Relaxed structures from a DFT study of interstitial N at the 1/2⟨110⟩ edge dislocation in Rh (Fm-3m)

They can include metastable forms and reference structures, such as a clean host or a free molecule. Learned potentials proposed many of the starting structures, and made any amorphous part.

The defect in the dipole's cell (NRh744), relaxed in PBEsol with the first 494 atoms held:
745
Lattice="41.6992 0 0 0.0692 26.1953 2.3156 0 0 9.2623" pbc="T T T"
Rh 16.78 1.034 0.742
Rh 14 1.176 0.719
Rh 38.925 1.153 0.724
Rh 0.006 1.285 0.7
Rh 11.214 1.309 0.691
Rh 2.791 1.379 0.671
Rh 5.601 1.407 0.656
Rh 8.422 1.389 0.664
Rh 22.491 7.32 0.716
Rh 19.832 7.403 0.717
Rh 33.156 7.396 0.716
Rh 17.188 7.516 0.725
Rh 35.806 7.503 0.72
Rh 38.43 7.634 0.739
Rh 14.578 7.658 0.751
Rh 12.017 7.824 0.811
Rh 41.007 7.792 0.788
Rh 1.848 7.905 0.868
Rh 4.384 7.889 0.949
Rh 9.481 7.899 0.9
Rh 6.939 7.875 0.963
Rh 7.033 3.547 1.344
Rh 12.718 3.399 1.441
Rh 1.308 3.503 1.411
Rh 9.903 3.521 1.391
Rh 4.162 3.551 1.354
Rh 18.252 3.119 1.499
Rh 37.447 3.234 1.481
Rh 15.493 3.253 1.474
Rh 40.213 3.371 1.452
Rh 21.224 9.548 1.485
Rh 23.859 9.484 1.477
Rh 26.498 9.463 1.474
Rh 29.138 9.481 1.477
Rh 31.776 9.541 1.483
Rh 18.597 9.649 1.496
Rh 34.407 9.638 1.492
Rh 15.987 9.783 1.515
Rh 37.022 9.764 1.509
Rh 13.395 9.936 1.548
Rh 39.62 9.91 1.537
Rh 18.775 16.253 1.508
Rh 16.181 16.405 1.539
Rh 36.844 16.389 1.54
Rh 0.509 10.043 1.577
Rh 3.093 10.103 1.615
Rh 5.663 10.103 1.632
Rh 8.229 10.099 1.623
Rh 10.809 10.058 1.59
Rh 13.569 16.535 1.557
Rh 39.457 16.518 1.558
Rh 0.388 16.619 1.567
Rh 10.941 16.633 1.568
Rh 3.026 16.684 1.574
Rh 5.665 16.708 1.577
Rh 8.304 16.691 1.575
Rh 5.607 5.671 1.94
Rh 2.731 5.662 2.002
Rh 8.459 5.662 1.965
Rh 11.401 5.601 2.108
Rh 16.992 5.339 2.244
Rh 35.967 5.327 2.25
Rh 14.24 5.472 2.208
Rh 38.702 5.452 2.223
Rh 41.498 5.583 2.156
Rh 22.575 11.704 2.241
Rh 25.194 11.664 2.229
Rh 27.812 11.662 2.229
Rh 30.432 11.698 2.241
Rh 7.062 25.436 2.25
Rh 19.714 5.225 2.262
Rh 19.958 11.789 2.258
Rh 33.052 11.78 2.257
Rh 17.351 11.916 2.278
Rh 35.662 11.901 2.276
Rh 38.263 12.043 2.299
Rh 14.754 12.065 2.305
Rh 12.157 12.201 2.336
Rh 40.862 12.181 2.328
Rh 17.592 18.531 2.305
Rh 14.976 18.669 2.328
Rh 38.056 18.652 2.33
Rh 1.667 18.846 2.336
Rh 12.33 18.779 2.334
Rh 40.704 18.763 2.335
Rh 4.334 18.893 2.336
Rh 7.002 18.897 2.336
Rh 9.669 18.858 2.336
Rh 15.367 25.154 2.306
Rh 12.598 25.284 2.283
Rh 40.458 25.262 2.287
Rh 1.52 25.368 2.266
Rh 4.286 25.429 2.251
Rh 9.834 25.385 2.261
Rh 1.765 12.274 2.36
Rh 4.365 12.309 2.383
Rh 6.959 12.308 2.386
Rh 9.555 12.281 2.368
Rh 15.391 1.105 3.046
Rh 12.607 1.247 3.021
Rh 40.314 1.221 3.028
Rh 1.398 1.339 3
Rh 4.191 1.401 2.976
Rh 7.014 1.404 2.972
Rh 9.82 1.358 2.991
Rh 21.16 7.357 3.032
Rh 34.484 7.447 3.033
Rh 18.507 7.456 3.035
Rh 15.878 7.583 3.05
Rh 37.122 7.566 3.042
Rh 21.312 13.932 3.018
Rh 34.305 14.039 3.05
Rh 13.291 7.742 3.093
Rh 39.725 7.71 3.074
Rh 0.58 7.864 3.14
Rh 18.713 14.05 3.051
Rh 16.117 14.2 3.079
Rh 36.904 14.182 3.078
Rh 13.514 14.338 3.102
Rh 39.507 14.319 3.099
Rh 0.423 14.427 3.116
Rh 10.9 14.44 3.12
Rh 3.044 14.491 3.131
Rh 5.663 14.512 3.139
Rh 8.281 14.496 3.134
Rh 16.527 20.783 3.133
Rh 13.798 20.905 3.111
Rh 39.245 20.887 3.111
Rh 0.26 20.987 3.099
Rh 11.084 21.003 3.098
Rh 2.967 21.057 3.092
Rh 5.671 21.086 3.089
Rh 8.376 21.067 3.091
Rh 3.115 7.908 3.229
Rh 10.748 7.88 3.169
Rh 5.66 7.875 3.282
Rh 8.213 7.888 3.255
Rh 2.727 3.541 3.696
Rh 5.598 3.55 3.658
Rh 8.47 3.543 3.677
Rh 11.318 3.47 3.736
Rh 16.875 3.184 3.803
Rh 14.108 3.325 3.774
Rh 38.828 3.302 3.783
Rh 41.604 3.441 3.75
Rh 22.541 9.511 3.796
Rh 25.179 9.468 3.791
Rh 27.818 9.467 3.79
Rh 30.457 9.506 3.795
Rh 19.909 9.594 3.805
Rh 33.093 9.586 3.803
Rh 17.29 9.713 3.82
Rh 35.717 9.698 3.815
Rh 38.323 9.835 3.837
Rh 14.689 9.859 3.846
Rh 20.069 16.18 3.804
Rh 17.48 16.331 3.841
Rh 1.567 23.199 3.843
Rh 9.782 23.215 3.841
Rh 4.304 23.256 3.836
Rh 7.043 23.263 3.835
Rh 12.102 10.006 3.884
Rh 40.914 9.983 3.872
Rh 1.802 10.084 3.913
Rh 4.38 10.106 3.942
Rh 6.945 10.101 3.946
Rh 9.517 10.087 3.924
Rh 14.877 16.474 3.865
Rh 38.149 16.457 3.866
Rh 12.256 16.589 3.879
Rh 40.77 16.573 3.879
Rh 1.706 16.656 3.886
Rh 4.346 16.701 3.892
Rh 6.985 16.704 3.892
Rh 9.623 16.667 3.887
Rh 15.274 23.003 3.876
Rh 12.524 23.124 3.856
Rh 40.526 23.104 3.858
Rh 9.921 5.642 4.338
Rh 4.181 5.672 4.271
Rh 7.027 5.668 4.258
Rh 1.252 5.631 4.398
Rh 15.623 5.404 4.545
Rh 12.839 5.542 4.488
Rh 40.089 5.519 4.515
Rh 26.503 11.659 4.543
Rh 18.355 5.279 4.57
Rh 37.33 5.388 4.554
Rh 21.266 11.741 4.565
Rh 23.885 11.679 4.55
Rh 29.122 11.675 4.55
Rh 31.743 11.733 4.564
Rh 18.653 11.848 4.583
Rh 34.359 11.836 4.581
Rh 16.052 11.989 4.606
Rh 36.964 11.971 4.602
Rh 13.456 12.138 4.636
Rh 39.562 12.115 4.629
Rh 16.289 18.604 4.635
Rh 13.655 18.728 4.648
Rh 39.378 18.711 4.65
Rh 16.755 25.083 4.633
Rh 13.981 25.221 4.61
Rh 39.076 25.2 4.614
Rh 0.14 25.319 4.592
Rh 11.216 25.34 4.587
Rh 2.901 25.405 4.573
Rh 5.673 25.44 4.565
Rh 8.449 25.417 4.569
Rh 0.464 12.235 4.659
Rh 10.856 12.248 4.668
Rh 3.066 12.298 4.689
Rh 5.662 12.311 4.703
Rh 8.256 12.3 4.695
Rh 0.334 18.808 4.651
Rh 11.001 18.823 4.651
Rh 3 18.874 4.652
Rh 5.669 18.9 4.652
Rh 8.336 18.883 4.652
Rh 0.006 1.285 5.331
Rh 11.214 1.309 5.322
Rh 2.791 1.379 5.302
Rh 5.601 1.407 5.287
Rh 8.422 1.389 5.295
Rh 22.491 7.32 5.347
Rh 19.832 7.403 5.348
Rh 33.156 7.396 5.347
Rh 22.613 13.896 5.318
Rh 20.012 13.984 5.35
Rh 16.78 1.034 5.373
Rh 14 1.176 5.35
Rh 38.925 1.153 5.355
Rh 17.188 7.516 5.356
Rh 35.806 7.503 5.351
Rh 38.43 7.634 5.37
Rh 14.578 7.658 5.382
Rh 12.017 7.824 5.443
Rh 41.007 7.792 5.419
Rh 33.005 13.975 5.351
Rh 17.415 14.124 5.381
Rh 35.604 14.11 5.38
Rh 14.817 14.272 5.407
Rh 38.204 14.253 5.405
Rh 12.208 14.394 5.427
Rh 40.813 14.378 5.423
Rh 1.733 14.465 5.44
Rh 9.59 14.474 5.443
Rh 15.16 20.847 5.436
Rh 40.603 20.94 5.42
Rh 1.614 21.026 5.41
Rh 9.729 21.04 5.409
Rh 12.44 20.958 5.419
Rh 4.32 21.077 5.406
Rh 7.023 21.083 5.405
Rh 1.848 7.905 5.5
Rh 9.481 7.899 5.531
Rh 4.354 14.506 5.452
Rh 6.972 14.509 5.454
Rh 4.384 7.889 5.58
Rh 6.939 7.875 5.594
Rh 1.308 3.503 6.042
Rh 7.033 3.547 5.975
Rh 9.903 3.521 6.022
Rh 4.162 3.551 5.985
Rh 18.252 3.119 6.13
Rh 37.447 3.234 6.112
Rh 15.493 3.252 6.105
Rh 12.718 3.399 6.072
Rh 40.213 3.371 6.083
Rh 21.224 9.548 6.116
Rh 23.859 9.484 6.108
Rh 26.498 9.463 6.105
Rh 29.138 9.481 6.108
Rh 31.776 9.541 6.114
Rh 18.597 9.649 6.127
Rh 34.407 9.638 6.123
Rh 15.987 9.783 6.147
Rh 37.022 9.764 6.14
Rh 18.775 16.253 6.139
Rh 5.673 23.266 6.15
Rh 13.395 9.936 6.179
Rh 39.62 9.91 6.169
Rh 0.509 10.043 6.208
Rh 3.093 10.103 6.246
Rh 10.809 10.058 6.221
Rh 16.181 16.405 6.17
Rh 36.844 16.389 6.171
Rh 13.569 16.535 6.188
Rh 39.457 16.518 6.189
Rh 0.388 16.619 6.198
Rh 10.941 16.633 6.199
Rh 3.026 16.684 6.205
Rh 5.665 16.708 6.208
Rh 8.304 16.691 6.206
Rh 16.654 22.935 6.205
Rh 39.153 23.047 6.183
Rh 13.897 23.066 6.181
Rh 0.198 23.155 6.166
Rh 2.935 23.233 6.154
Rh 8.413 23.245 6.153
Rh 11.152 23.174 6.163
Rh 5.663 10.103 6.263
Rh 8.229 10.099 6.254
Rh 2.731 5.662 6.633
Rh 5.607 5.671 6.571
Rh 8.459 5.662 6.597
Rh 11.401 5.601 6.739
Rh 14.24 5.472 6.839
Rh 41.498 5.583 6.787
Rh 19.714 5.225 6.893
Rh 16.992 5.339 6.875
Rh 35.967 5.327 6.881
Rh 38.702 5.452 6.854
Rh 22.575 11.704 6.872
Rh 25.194 11.664 6.86
Rh 27.812 11.662 6.861
Rh 30.432 11.698 6.872
Rh 19.958 11.789 6.889
Rh 33.052 11.78 6.888
Rh 17.351 11.916 6.909
Rh 35.662 11.901 6.907
Rh 38.263 12.043 6.93
Rh 14.754 12.065 6.936
Rh 17.592 18.531 6.936
Rh 15.367 25.154 6.937
Rh 12.598 25.284 6.914
Rh 40.458 25.262 6.919
Rh 1.52 25.368 6.897
Rh 4.286 25.429 6.883
Rh 7.062 25.436 6.881
Rh 9.834 25.385 6.892
Rh 12.157 12.201 6.967
Rh 40.862 12.181 6.959
Rh 1.765 12.274 6.991
Rh 4.365 12.309 7.014
Rh 6.959 12.308 7.017
Rh 9.555 12.281 6.999
Rh 14.976 18.669 6.959
Rh 38.056 18.652 6.961
Rh 1.667 18.846 6.967
Rh 12.33 18.779 6.965
Rh 40.704 18.763 6.967
Rh 4.334 18.893 6.967
Rh 7.002 18.897 6.967
Rh 9.669 18.858 6.967
Rh 1.398 1.339 7.631
Rh 4.191 1.401 7.607
Rh 7.014 1.404 7.603
Rh 9.82 1.358 7.622
Rh 21.312 13.932 7.649
Rh 15.391 1.105 7.677
Rh 12.607 1.247 7.652
Rh 40.314 1.221 7.659
Rh 21.16 7.357 7.663
Rh 34.484 7.447 7.663
Rh 18.507 7.456 7.666
Rh 15.878 7.583 7.681
Rh 37.122 7.566 7.673
Rh 13.291 7.742 7.723
Rh 39.725 7.71 7.705
Rh 34.305 14.039 7.682
Rh 18.713 14.05 7.682
Rh 16.117 14.2 7.711
Rh 36.904 14.182 7.709
Rh 13.514 14.338 7.733
Rh 39.507 14.319 7.73
Rh 0.423 14.427 7.747
Rh 13.798 20.905 7.742
Rh 39.245 20.887 7.742
Rh 0.26 20.987 7.73
Rh 11.084 21.003 7.729
Rh 2.967 21.057 7.723
Rh 5.671 21.086 7.721
Rh 8.376 21.067 7.722
Rh 0.58 7.864 7.771
Rh 10.748 7.88 7.8
Rh 10.9 14.44 7.751
Rh 3.044 14.491 7.762
Rh 5.663 14.512 7.77
Rh 8.281 14.496 7.765
Rh 16.527 20.783 7.764
Rh 3.115 7.909 7.86
Rh 5.66 7.875 7.913
Rh 8.213 7.888 7.885
Rh 2.727 3.541 8.327
Rh 5.598 3.55 8.288
Rh 8.47 3.543 8.308
Rh 16.874 3.183 8.434
Rh 14.108 3.325 8.405
Rh 38.828 3.302 8.414
Rh 41.604 3.441 8.381
Rh 11.318 3.469 8.366
Rh 22.541 9.511 8.427
Rh 25.179 9.468 8.421
Rh 27.818 9.467 8.421
Rh 30.457 9.506 8.426
Rh 19.909 9.594 8.436
Rh 33.093 9.586 8.434
Rh 35.717 9.698 8.446
Rh 20.069 16.18 8.434
Rh 17.29 9.713 8.451
Rh 38.323 9.835 8.468
Rh 14.689 9.859 8.477
Rh 12.102 10.006 8.515
Rh 40.914 9.983 8.503
Rh 1.802 10.084 8.544
Rh 17.48 16.331 8.471
Rh 14.877 16.474 8.496
Rh 38.149 16.457 8.497
Rh 12.256 16.589 8.51
Rh 40.77 16.573 8.51
Rh 1.706 16.656 8.517
Rh 4.346 16.701 8.523
Rh 6.985 16.704 8.523
Rh 9.623 16.667 8.518
Rh 15.274 23.003 8.507
Rh 12.524 23.124 8.487
Rh 40.526 23.104 8.489
Rh 1.567 23.199 8.474
Rh 9.782 23.215 8.472
Rh 4.304 23.256 8.467
Rh 7.043 23.263 8.466
Rh 4.38 10.106 8.573
Rh 6.945 10.101 8.577
Rh 9.517 10.087 8.555
Rh 4.181 5.672 8.902
Rh 7.027 5.668 8.889
Rh 1.251 5.631 9.029
Rh 9.921 5.642 8.969
Rh 12.839 5.542 9.119
Rh 40.089 5.519 9.145
Rh 18.355 5.279 9.201
Rh 15.623 5.404 9.176
Rh 37.33 5.388 9.185
Rh 21.266 11.741 9.196
Rh 23.885 11.679 9.181
Rh 26.503 11.659 9.174
Rh 29.122 11.675 9.181
Rh 31.743 11.733 9.195
Rh 18.653 11.848 9.214
Rh 34.359 11.836 9.212
Rh 16.052 11.989 9.237
Rh 36.964 11.971 9.233
Rh 13.981 25.221 9.241
Rh 39.076 25.2 9.245
Rh 0.14 25.319 9.223
Rh 11.216 25.34 9.218
Rh 2.901 25.405 9.204
Rh 5.673 25.44 9.196
Rh 8.449 25.417 9.2
Rh 13.456 12.138 9.266
Rh 39.562 12.115 9.259
Rh 0.464 12.235 9.29
Rh 10.856 12.248 9.299
Rh 3.066 12.298 9.32
Rh 5.662 12.311 9.334
Rh 8.256 12.3 9.326
Rh 16.289 18.604 9.266
Rh 13.655 18.728 9.279
Rh 39.378 18.711 9.28
Rh 0.334 18.808 9.282
Rh 11.001 18.823 9.282
Rh 3 18.874 9.282
Rh 5.669 18.9 9.283
Rh 8.336 18.883 9.282
Rh 16.755 25.083 9.264
Rh 22.613 13.896 9.949
Rh 20.012 13.984 9.981
Rh 33.005 13.975 9.982
Rh 17.415 14.124 10.012
Rh 35.604 14.11 10.011
Rh 14.817 14.272 10.038
Rh 38.204 14.253 10.035
Rh 1.614 21.026 10.041
Rh 9.729 21.04 10.04
Rh 12.44 20.958 10.05
Rh 4.32 21.078 10.036
Rh 7.023 21.083 10.036
Rh 12.208 14.394 10.057
Rh 40.813 14.378 10.054
Rh 1.733 14.465 10.071
Rh 4.354 14.506 10.083
Rh 6.972 14.509 10.085
Rh 9.59 14.474 10.074
Rh 15.16 20.847 10.066
Rh 40.603 20.94 10.051
Rh 16.654 22.935 10.836
Rh 39.153 23.047 10.813
Rh 13.897 23.066 10.812
Rh 0.198 23.155 10.796
Rh 2.935 23.233 10.785
Rh 8.413 23.245 10.784
Rh 11.152 23.174 10.794
Rh 5.673 23.266 10.781
Rh 36.159 1.024 0.743
Rh 25.158 7.274 0.713
Rh 27.825 7.273 0.713
Rh 30.493 7.315 0.713
Rh 25.072 0.73 0.795
Rh 22.299 0.802 0.782
Rh 27.859 0.76 0.785
Rh 30.638 0.788 0.78
Rh 19.543 0.907 0.764
Rh 33.402 0.901 0.76
Rh 23.943 16.063 1.435
Rh 26.511 16.06 1.423
Rh 29.077 16.059 1.437
Rh 23.735 2.931 1.524
Rh 26.472 2.899 1.528
Rh 29.219 2.926 1.525
Rh 20.996 3.013 1.515
Rh 31.956 3.004 1.513
Rh 34.698 3.114 1.5
Rh 21.361 16.121 1.469
Rh 31.661 16.112 1.474
Rh 34.248 16.244 1.512
Rh 25.234 18.272 2.101
Rh 27.786 18.286 2.099
Rh 30.322 18.244 2.185
Rh 22.699 18.258 2.177
Rh 22.425 5.14 2.271
Rh 25.132 5.087 2.274
Rh 27.835 5.086 2.273
Rh 30.54 5.133 2.27
Rh 33.25 5.221 2.262
Rh 20.163 18.369 2.255
Rh 32.859 18.364 2.265
Rh 35.436 18.518 2.311
Rh 29.431 24.79 2.342
Rh 32.177 24.873 2.345
Rh 18.137 25.016 2.328
Rh 34.941 25.008 2.326
Rh 37.7 25.138 2.307
Rh 23.681 24.787 2.378
Rh 26.456 24.758 2.355
Rh 20.907 24.885 2.353
Rh 37.543 1.089 3.05
Rh 23.825 7.293 3.03
Rh 26.492 7.268 3.029
Rh 29.159 7.289 3.029
Rh 31.826 7.353 3.03
Rh 23.913 13.87 2.991
Rh 26.508 13.856 2.98
Rh 29.103 13.866 2.992
Rh 31.705 13.923 3.021
Rh 26.454 0.721 3.106
Rh 29.259 0.75 3.098
Rh 23.679 0.768 3.11
Rh 32.024 0.847 3.089
Rh 20.921 0.851 3.091
Rh 18.16 0.969 3.069
Rh 34.78 0.962 3.069
Rh 36.535 20.766 3.125
Rh 19.282 20.646 3.172
Rh 33.796 20.634 3.161
N 27.956 23.622 3.204
Rh 22.133 20.53 3.292
Rh 30.969 20.513 3.265
Rh 25.045 20.483 3.413
Rh 27.936 20.463 3.438
Rh 25.23 16.061 3.742
Rh 27.792 16.061 3.742
Rh 25.106 2.908 3.844
Rh 27.846 2.902 3.841
Rh 22.364 2.97 3.837
Rh 30.585 2.96 3.837
Rh 19.624 3.064 3.824
Rh 33.327 3.058 3.824
Rh 36.072 3.173 3.807
Rh 22.654 16.081 3.766
Rh 30.367 16.075 3.771
Rh 32.954 16.173 3.808
Rh 35.545 16.318 3.843
Rh 20.794 22.725 3.934
Rh 32.293 22.718 3.924
Rh 18.029 22.866 3.902
Rh 35.045 22.855 3.896
Rh 37.787 22.987 3.875
Rh 23.597 22.622 3.986
Rh 26.42 22.579 4.046
Rh 29.511 22.564 3.994
Rh 23.966 18.258 4.449
Rh 26.511 18.296 4.406
Rh 21.433 18.298 4.534
Rh 29.057 18.258 4.453
Rh 31.59 18.29 4.544
Rh 23.779 5.109 4.589
Rh 26.484 5.079 4.589
Rh 29.187 5.103 4.587
Rh 21.07 5.181 4.583
Rh 31.895 5.174 4.582
Rh 34.608 5.273 4.572
Rh 34.142 18.444 4.608
Rh 18.885 18.452 4.6
Rh 36.742 18.587 4.638
Rh 36.32 25.074 4.633
Rh 22.292 24.829 4.682
Rh 25.032 24.774 4.722
Rh 30.829 24.83 4.693
Rh 19.523 24.948 4.656
Rh 33.561 24.941 4.651
Rh 27.947 24.787 4.787
Rh 25.159 7.274 5.345
Rh 27.825 7.273 5.344
Rh 30.492 7.315 5.345
Rh 25.212 13.86 5.299
Rh 27.804 13.858 5.299
Rh 30.403 13.887 5.322
Rh 25.071 0.736 5.427
Rh 27.86 0.722 5.413
Rh 22.3 0.802 5.416
Rh 30.639 0.793 5.412
Rh 19.542 0.907 5.395
Rh 33.401 0.9 5.394
Rh 36.16 1.024 5.375
Rh 37.893 20.828 5.432
Rh 20.692 20.582 5.535
Rh 32.388 20.571 5.516
Rh 17.895 20.715 5.463
Rh 35.169 20.701 5.455
Rh 23.608 20.501 5.687
Rh 29.422 20.495 5.7
Rh 26.501 20.495 5.754
Rh 20.996 3.013 6.147
Rh 31.956 3.004 6.145
Rh 34.698 3.113 6.131
Rh 21.361 16.121 6.1
Rh 23.944 16.066 6.066
Rh 26.512 16.065 6.054
Rh 29.076 16.063 6.068
Rh 31.66 16.114 6.104
Rh 34.248 16.245 6.143
Rh 23.735 2.932 6.156
Rh 26.477 2.893 6.157
Rh 29.215 2.921 6.154
Rh 19.412 22.795 6.232
Rh 33.664 22.786 6.226
Rh 36.413 22.923 6.2
Rh 25.039 22.611 6.331
Rh 30.878 22.649 6.262
Rh 22.195 22.663 6.274
Rh 27.97 22.578 6.389
Rh 25.236 18.28 6.732
Rh 27.789 18.295 6.737
Rh 22.699 18.261 6.806
Rh 30.322 18.252 6.814
Rh 22.426 5.139 6.902
Rh 25.133 5.086 6.904
Rh 27.835 5.083 6.905
Rh 30.539 5.132 6.9
Rh 33.25 5.22 6.893
Rh 20.164 18.368 6.886
Rh 32.859 18.365 6.894
Rh 35.436 18.519 6.942
Rh 37.7 25.138 6.938
Rh 26.496 24.741 7.018
Rh 23.686 24.79 7.017
Rh 29.391 24.765 7.002
Rh 20.911 24.885 6.984
Rh 32.168 24.876 6.984
Rh 18.137 25.016 6.959
Rh 34.937 25.008 6.957
Rh 23.913 13.87 7.621
Rh 26.508 13.855 7.611
Rh 29.103 13.867 7.623
Rh 26.473 0.715 7.735
Rh 29.244 0.747 7.728
Rh 23.686 0.761 7.737
Rh 32.019 0.84 7.716
Rh 20.922 0.85 7.721
Rh 18.161 0.969 7.7
Rh 34.779 0.961 7.699
Rh 37.542 1.089 7.681
Rh 23.825 7.292 7.661
Rh 26.492 7.267 7.66
Rh 29.159 7.288 7.66
Rh 31.825 7.351 7.661
Rh 31.705 13.923 7.652
Rh 19.282 20.646 7.804
Rh 33.794 20.635 7.789
Rh 36.535 20.766 7.756
Rh 22.133 20.532 7.919
Rh 30.958 20.517 7.899
Rh 25.054 20.488 8.046
Rh 27.945 20.501 8.075
Rh 36.072 3.173 8.438
Rh 22.654 16.082 8.396
Rh 25.23 16.06 8.372
Rh 27.792 16.062 8.374
Rh 30.368 16.076 8.4
Rh 32.954 16.174 8.44
Rh 25.106 2.906 8.471
Rh 27.846 2.904 8.47
Rh 22.365 2.968 8.468
Rh 30.586 2.958 8.465
Rh 19.624 3.064 8.455
Rh 33.326 3.057 8.454
Rh 35.545 16.317 8.474
Rh 32.285 22.717 8.547
Rh 18.029 22.866 8.533
Rh 35.041 22.856 8.526
Rh 37.787 22.987 8.506
Rh 23.603 22.622 8.609
Rh 26.468 22.609 8.647
Rh 29.481 22.606 8.601
Rh 20.798 22.726 8.565
Rh 26.51 18.292 9.037
Rh 23.967 18.255 9.078
Rh 29.055 18.255 9.083
Rh 23.78 5.107 9.219
Rh 26.484 5.08 9.221
Rh 29.187 5.103 9.218
Rh 21.07 5.179 9.213
Rh 31.894 5.172 9.213
Rh 34.607 5.272 9.203
Rh 21.434 18.299 9.165
Rh 31.588 18.291 9.174
Rh 34.142 18.444 9.239
Rh 18.885 18.452 9.231
Rh 36.742 18.587 9.269
Rh 22.296 24.83 9.313
Rh 25.092 24.759 9.328
Rh 27.955 24.757 9.268
Rh 30.773 24.815 9.301
Rh 19.525 24.948 9.286
Rh 33.556 24.941 9.281
Rh 36.319 25.073 9.263
Rh 25.211 13.858 9.929
Rh 27.804 13.857 9.929
Rh 30.403 13.887 9.952
Rh 32.413 20.563 10.135
Rh 17.894 20.715 10.093
Rh 35.174 20.701 10.084
Rh 37.895 20.828 10.062
Rh 20.69 20.582 10.165
Rh 23.582 20.49 10.305
Rh 29.478 20.483 10.312
Rh 26.473 20.485 10.381
Rh 27.99 22.534 10.843
Rh 36.417 22.923 10.83
Rh 24.973 22.589 10.928
Rh 30.944 22.631 10.864
Rh 22.189 22.665 10.903
Rh 19.41 22.795 10.863
Rh 33.673 22.787 10.855
